Relaxed structures: P-3m1 BaMg2P2(10-11) on P-4m2 CdZnTe2(100) [zincblende (110)]

3 cells of BaMg2P2(10-11) on 4 of CdZnTe2(100), with [01-1-1] along [021]; the film is strained by +4.7% and −2.2% in the plane and −0.3% along its normal. The learned potential PET-MAD placed the film on the substrate, for up to three pairs of terminations. DFT then relaxed up to 6 Å on each side of the interface, with the rest of the substrate held and the rest of the film rigid, and the same atoms of each slab alone.

The interface (21 Ba, 20 Cd, 42 Mg, 42 P, 40 Te and 20 Zn atoms), relaxed in r2SCAN+rVV10:
185
Lattice="8.861 6.3806 0 -8.861 6.3806 0 0 0 57.6" pbc="T T F"
Te -0.002 1.645 6.879
Te -4.432 8.025 6.879
Te -0.002 8.025 6.879
Te 4.429 8.025 6.879
Zn -2.219 2.778 7.668
Zn 2.212 2.778 7.668
Zn -2.219 9.159 7.668
Zn 2.212 9.159 7.668
Cd 0.002 0.088 9.223
Cd -4.429 6.468 9.223
Cd 0.001 6.468 9.223
Cd 4.432 6.468 9.223
Te -2.216 4.718 9.393
Te 2.215 4.718 9.393
Te -2.216 11.098 9.393
Te 2.215 11.098 9.393
Te 0 1.727 11.548
Zn -2.215 3.19 11.548
Zn 2.215 3.19 11.548
Te -4.431 8.108 11.548
Te 0 8.108 11.548
Te 4.431 8.108 11.548
Zn -2.215 9.571 11.548
Zn 2.215 9.571 11.548
Cd 0 0 13.763
Te -2.215 4.653 13.763
Te 2.215 4.653 13.763
Cd -4.431 6.381 13.763
Cd 0 6.381 13.763
Cd 4.431 6.381 13.763
Te -2.215 11.034 13.763
Te 2.215 11.034 13.763
Te 0 1.727 15.979
Zn -2.215 3.19 15.979
Zn 2.215 3.19 15.979
Te -4.431 8.108 15.979
Te 0 8.108 15.979
Te 4.431 8.108 15.979
Zn -2.215 9.571 15.979
Zn 2.215 9.571 15.979
Cd 0 0 18.194
Te -2.215 4.653 18.194
Te 2.215 4.653 18.194
Cd -4.431 6.381 18.194
Cd 0 6.381 18.194
Cd 4.431 6.381 18.194
Te -2.215 11.034 18.194
Te 2.215 11.034 18.194
Te 0 1.727 20.409
Zn -2.215 3.19 20.409
Zn 2.215 3.19 20.409
Te -4.431 8.108 20.409
Te 0 8.108 20.409
Te 4.431 8.108 20.409
Zn -2.215 9.571 20.409
Zn 2.215 9.571 20.409
Te -2.234 4.695 22.546
Te -6.624 4.81 22.461
Te -2.23 11.119 22.518
Te 2.209 4.682 22.596
Cd -0.01 0.109 22.746
Cd -0.011 6.403 22.67
Cd 4.405 6.439 22.689
Cd -4.402 6.514 22.761
Zn 2.282 9.636 24.511
Zn -2.382 9.551 24.601
Zn -2.181 3.152 24.675
Te -0.007 8.32 24.744
Zn 2.266 3.286 24.816
Te 4.443 8.166 24.936
Te 0.043 1.765 25.067
Te -4.51 8.068 25.123
Te -2.002 5.05 26.495
Te 6.348 4.809 26.641
Te 2.226 11.039 26.72
Te 2.217 4.979 26.893
Cd 0.117 6.908 27.131
Cd -0.116 12.433 27.073
Cd -4.356 6.035 27.473
Cd 4.4 6.77 27.469
Mg -1.908 9.914 29.016
Mg -1.729 5.521 29.202
Mg -1.703 1.428 29.303
P -0.51 7.771 29.644
Ba 2.098 1.546 29.656
Ba 2.039 9.886 29.829
P -0.487 12.046 29.813
P -0.511 3.482 29.979
P 4.668 7.704 29.982
Ba 2.058 5.558 30.071
P -4.216 5.711 30.14
P 4.651 3.493 30.281
Mg -2.94 3.526 30.987
Mg 5.921 5.579 30.992
Mg -2.959 7.802 30.98
Mg -0.018 7.766 32.331
Mg -0.025 3.487 32.433
Mg 0.023 12.073 32.355
P 1.298 1.399 33.146
P 1.277 9.895 33.097
P 1.257 5.65 33.173
Ba 3.855 3.493 33.348
Ba -5.055 5.671 33.297
Ba 3.827 7.761 33.321
P 6.445 5.661 33.537
P -2.391 7.758 33.52
P -2.501 3.511 33.551
Mg -1.134 1.39 34.321
Mg -1.134 5.644 34.321
Mg -1.134 9.898 34.321
Mg 1.743 1.398 35.713
Mg 1.744 5.652 35.713
Mg 1.743 9.906 35.713
P 3.035 3.521 36.506
P -5.826 5.648 36.506
P 3.035 7.775 36.506
Ba -3.248 3.516 36.697
Ba 5.613 5.643 36.697
Ba -3.248 7.77 36.697
P -0.668 1.391 36.889
P -0.668 5.644 36.889
P -0.668 9.898 36.889
Mg 0.622 3.517 37.685
Mg 0.622 7.771 37.685
Mg 0.622 12.024 37.685
Mg 3.499 3.525 39.078
Mg -5.362 5.652 39.078
Mg 3.499 7.779 39.078
P -4.07 3.521 39.871
P 4.791 5.648 39.871
P -4.07 7.775 39.871
Ba -1.492 1.389 40.061
Ba -1.492 5.643 40.061
Ba -1.492 9.897 40.061
P 1.088 3.518 40.254
P -7.773 5.644 40.254
P 1.088 7.771 40.254
Mg 2.378 5.644 41.05
Mg -6.483 7.771 41.05
Mg 2.378 9.898 41.05
Mg -3.606 3.525 42.442
Mg 5.255 5.652 42.442
Mg -3.606 7.779 42.442
P -2.314 5.648 43.235
P 6.547 7.775 43.235
P -2.314 9.902 43.235
Ba 0.264 3.516 43.426
Ba 0.264 7.77 43.426
Ba 0.264 12.024 43.426
P 2.844 5.644 43.618
P -6.017 7.771 43.618
P 2.844 9.898 43.618
Mg 4.134 3.517 44.414
Mg -4.727 5.644 44.414
Mg 4.134 7.771 44.414
Mg -1.85 1.398 45.807
Mg -1.85 5.652 45.807
Mg -1.85 9.906 45.807
P -0.556 3.525 46.557
P -0.556 7.778 46.557
P -0.556 12.032 46.557
Ba 2.032 5.646 46.777
Ba -6.829 7.773 46.777
Ba 2.032 9.9 46.777
P 4.608 3.523 47.02
P -4.253 5.65 47.02
P 4.608 7.776 47.02
Mg -2.94 3.524 47.787
Mg 5.921 5.651 47.787
Mg -2.94 7.778 47.787
Mg 0.025 3.526 49.076
Mg 0.026 7.779 49.076
Mg 0.026 12.033 49.076
P 1.233 1.397 49.931
P 1.233 5.651 49.931
P 1.233 9.905 49.931
Ba 3.77 3.523 50.217
Ba -5.091 5.65 50.217
Ba 3.77 7.777 50.217
P -2.483 3.526 50.349
P 6.378 5.652 50.349
P -2.483 7.779 50.349
Mg -1.207 1.4 50.752
Mg -1.207 5.654 50.752
Mg -1.207 9.908 50.752

The strained slab of P-3m1 BaMg2P2(10-11) alone (21 Ba, 42 Mg and 42 P atoms), relaxed in r2SCAN+rVV10:
105
Lattice="8.861 6.3806 0 -8.861 6.3806 0 0 0 34.56" pbc="T T F"
Mg -1.796 1.398 6.59
Mg -1.796 5.651 6.591
Mg -1.797 9.905 6.591
P -0.521 3.524 6.997
P -0.521 7.778 6.997
P -0.521 12.031 6.997
Ba 2.087 5.649 7.126
Ba -6.773 7.777 7.127
Ba 2.084 9.904 7.128
P 4.624 3.523 7.414
P -4.236 5.651 7.414
P 4.625 7.777 7.414
Mg -3.03 3.524 8.268
Mg 5.832 5.652 8.267
Mg -3.029 7.779 8.267
Mg -0.064 3.521 9.556
Mg -0.064 7.775 9.556
Mg -0.064 12.029 9.556
P 1.252 1.396 10.323
P 1.252 5.649 10.323
P 1.252 9.903 10.323
Ba 3.826 3.521 10.567
Ba -5.037 5.647 10.567
Ba 3.822 7.773 10.566
P -2.448 3.521 10.786
P 6.414 5.648 10.786
P -2.447 7.775 10.786
Mg -1.152 1.394 11.538
Mg -1.152 5.647 11.538
Mg -1.152 9.901 11.538
Mg 1.725 1.402 12.931
Mg 1.725 5.656 12.931
Mg 1.725 9.909 12.931
P 3.017 3.524 13.724
P -5.845 5.651 13.724
P 3.017 7.778 13.724
Ba -3.267 3.519 13.915
Ba 5.594 5.646 13.915
Ba -3.267 7.773 13.915
P -0.687 1.394 14.107
P -0.687 5.648 14.107
P -0.687 9.902 14.107
Mg 0.603 3.52 14.903
Mg 0.603 7.774 14.903
Mg 0.603 12.028 14.903
Mg 3.481 3.529 16.295
Mg -5.38 5.656 16.295
Mg 3.481 7.782 16.295
P -4.089 3.524 17.088
P 4.772 5.651 17.088
P -4.089 7.778 17.088
Ba -1.511 1.393 17.279
Ba -1.511 5.646 17.279
Ba -1.511 9.9 17.279
P 1.069 3.521 17.471
P -7.792 5.648 17.471
P 1.069 7.775 17.471
Mg 2.359 5.647 18.268
Mg -6.502 7.774 18.268
Mg 2.359 9.901 18.268
Mg -3.625 3.529 19.66
Mg 5.236 5.656 19.66
Mg -3.625 7.782 19.66
P -2.333 5.651 20.453
P 6.528 7.778 20.453
P -2.333 9.905 20.453
Ba 0.245 3.519 20.644
Ba 0.245 7.773 20.644
Ba 0.245 12.027 20.644
P 2.825 5.648 20.836
P -6.036 7.775 20.836
P 2.825 9.902 20.836
Mg 4.115 3.52 21.632
Mg -4.746 5.647 21.632
Mg 4.115 7.774 21.632
Mg -1.869 1.402 23.024
Mg -1.869 5.656 23.024
Mg -1.869 9.909 23.024
P -0.575 3.528 23.775
P -0.575 7.782 23.775
P -0.575 12.036 23.775
Ba 2.013 5.649 23.995
Ba -6.848 7.776 23.995
Ba 2.013 9.903 23.995
P 4.59 3.526 24.237
P -4.271 5.653 24.237
P 4.59 7.78 24.237
Mg -2.959 3.527 25.005
Mg 5.902 5.654 25.005
Mg -2.959 7.781 25.005
Mg 0.007 3.529 26.294
Mg 0.007 7.783 26.294
Mg 0.007 12.037 26.294
P 1.214 1.401 27.148
P 1.214 5.654 27.148
P 1.214 9.908 27.148
Ba 3.752 3.527 27.434
Ba -5.109 5.654 27.434
Ba 3.752 7.78 27.434
P -2.502 3.529 27.567
P 6.36 5.656 27.567
P -2.502 7.783 27.567
Mg -1.226 1.404 27.97
Mg -1.226 5.657 27.97
Mg -1.226 9.911 27.97

The interface (21 Ba, 20 Cd, 42 Mg, 42 P, 40 Te and 20 Zn atoms), relaxed in r2SCAN+rVV10:
185
Lattice="8.861 6.3806 0 -8.861 6.3806 0 0 0 57.6" pbc="T T F"
Te -2.219 4.465 6.798
Te 2.211 4.465 6.798
Te -2.219 10.846 6.798
Te 2.211 10.846 6.798
Cd -4.434 5.92 7.517
Cd -0.004 5.92 7.517
Cd 4.427 5.92 7.517
Cd -0.004 12.3 7.517
Zn -2.218 3.23 9.103
Zn 2.213 3.23 9.103
Zn -2.218 9.61 9.103
Zn 2.213 9.61 9.103
Te -0.003 1.747 9.163
Te -4.434 8.128 9.163
Te -0.003 8.128 9.163
Te 4.428 8.128 9.163
Cd 0 0 11.367
Te -2.215 4.653 11.367
Te 2.215 4.653 11.367
Cd -4.431 6.381 11.367
Cd 0 6.381 11.367
Cd 4.431 6.381 11.367
Te -2.215 11.034 11.367
Te 2.215 11.034 11.367
Te 0 1.727 13.582
Zn -2.215 3.19 13.582
Zn 2.215 3.19 13.582
Te -4.431 8.108 13.582
Te 0 8.108 13.582
Te 4.431 8.108 13.582
Zn -2.215 9.571 13.582
Zn 2.215 9.571 13.582
Cd 0 0 15.797
Te -2.215 4.653 15.797
Te 2.215 4.653 15.797
Cd -4.431 6.381 15.797
Cd 0 6.381 15.797
Cd 4.431 6.381 15.797
Te -2.215 11.034 15.797
Te 2.215 11.034 15.797
Te 0 1.727 18.012
Zn -2.215 3.19 18.012
Zn 2.215 3.19 18.012
Te -4.431 8.108 18.012
Te 0 8.108 18.012
Te 4.431 8.108 18.012
Zn -2.215 9.571 18.012
Zn 2.215 9.571 18.012
Cd 0 0 20.228
Te -2.215 4.653 20.228
Te 2.215 4.653 20.228
Cd -4.431 6.381 20.228
Cd 0 6.381 20.228
Cd 4.431 6.381 20.228
Te -2.215 11.034 20.228
Te 2.215 11.034 20.228
Te 0.02 1.759 22.393
Zn -2.232 3.147 22.38
Te -4.444 8.136 22.418
Te -0.004 8.155 22.39
Zn 2.259 9.541 22.399
Zn 2.228 3.254 22.531
Te 4.443 8.045 22.475
Zn -2.241 9.646 22.516
Cd -0.105 12.589 24.41
Te -2.255 4.719 24.522
Cd 0.059 6.316 24.459
Cd 4.531 6.2 24.608
Te 2.25 11.038 24.594
Cd -4.438 6.476 24.667
Te 2.228 4.621 24.839
Te -2.174 10.859 24.835
Zn -2.216 2.783 26.217
Zn 2.209 9.044 26.24
Te 0.036 1.636 26.567
Te -4.373 8.264 26.817
Te 0.015 7.794 26.882
Te 4.464 7.964 26.944
Zn 2.151 3.124 27.31
Zn -2.113 9.069 27.913
Mg 0.425 5.729 29.127
Mg 0.383 1.222 29.259
Mg 0.639 9.733 29.39
P 1.734 3.504 29.649
Ba 4.373 5.644 29.789
P -7.114 5.532 29.896
Ba -4.469 3.4 29.975
Ba -4.583 7.54 30.061
P 1.826 7.647 30.072
P -1.898 9.757 30.128
P -1.935 5.568 30.235
P 6.912 7.659 30.361
Mg -0.726 3.454 31.02
Mg -0.655 11.952 31.09
Mg -0.608 7.59 31.154
Mg 2.284 3.443 32.399
Mg -6.619 5.505 32.442
Mg 2.32 7.664 32.522
P 3.598 5.518 33.189
P -5.32 7.67 33.195
P 3.584 9.808 33.232
Ba -2.718 5.522 33.416
Ba 6.14 7.662 33.426
Ba -2.763 9.79 33.403
P -0.086 3.418 33.566
P -0.158 11.887 33.632
P -0.161 7.672 33.675
Mg 1.164 1.279 34.404
Mg 1.164 5.533 34.404
Mg 1.164 9.787 34.404
Mg 4.041 5.541 35.796
Mg -4.82 7.668 35.796
Mg 4.041 9.795 35.796
P -3.528 5.537 36.589
P 5.333 7.664 36.589
P -3.528 9.791 36.589
Ba -0.95 3.405 36.78
Ba -0.95 7.659 36.78
Ba -0.95 11.913 36.78
P 1.63 1.28 36.972
P 1.63 5.534 36.972
P 1.63 9.787 36.972
Mg 2.92 3.406 37.769
Mg -5.941 5.533 37.769
Mg 2.92 7.66 37.769
Mg -3.064 5.541 39.161
Mg 5.797 7.668 39.161
Mg -3.064 9.795 39.161
P -1.772 3.41 39.954
P 7.089 5.537 39.954
P -1.772 7.664 39.954
Ba 0.806 1.278 40.145
Ba 0.806 5.532 40.145
Ba 0.806 9.786 40.145
P 3.385 3.407 40.337
P -5.476 5.534 40.337
P 3.386 7.661 40.337
Mg -4.185 3.406 41.133
Mg 4.676 5.533 41.133
Mg -4.185 7.66 41.133
Mg -1.308 3.414 42.525
Mg 7.553 5.541 42.525
Mg -1.308 7.668 42.525
P -0.016 1.283 43.319
P -0.017 5.537 43.319
P -0.017 9.791 43.319
Ba 2.561 3.405 43.509
Ba -6.3 5.532 43.509
Ba 2.561 7.659 43.509
P -3.72 3.407 43.702
P 5.141 5.534 43.702
P -3.72 7.661 43.702
Mg -2.43 5.533 44.498
Mg 6.431 7.66 44.498
Mg -2.43 9.787 44.498
Mg 0.448 1.288 45.89
Mg 0.448 5.541 45.89
Mg 0.447 9.795 45.89
P 1.742 3.414 46.641
P -7.119 5.541 46.641
P 1.742 7.668 46.641
Ba -4.531 3.408 46.86
Ba 4.33 5.535 46.86
Ba -4.531 7.662 46.86
P -1.955 5.539 47.103
P 6.906 7.666 47.103
P -1.955 9.793 47.103
Mg -0.642 3.413 47.87
Mg -0.642 7.667 47.87
Mg -0.642 11.921 47.87
Mg 2.323 3.415 49.16
Mg -6.538 5.542 49.16
Mg 2.323 7.669 49.16
P 3.531 5.54 50.014
P -5.33 7.667 50.014
P 3.531 9.794 50.014
Ba -2.793 5.539 50.3
Ba 6.068 7.666 50.3
Ba -2.793 9.793 50.3
P -0.185 3.415 50.432
P -0.185 7.669 50.432
P -0.185 11.922 50.432
Mg 1.091 1.29 50.835
Mg 1.091 5.543 50.835
Mg 1.091 9.797 50.835
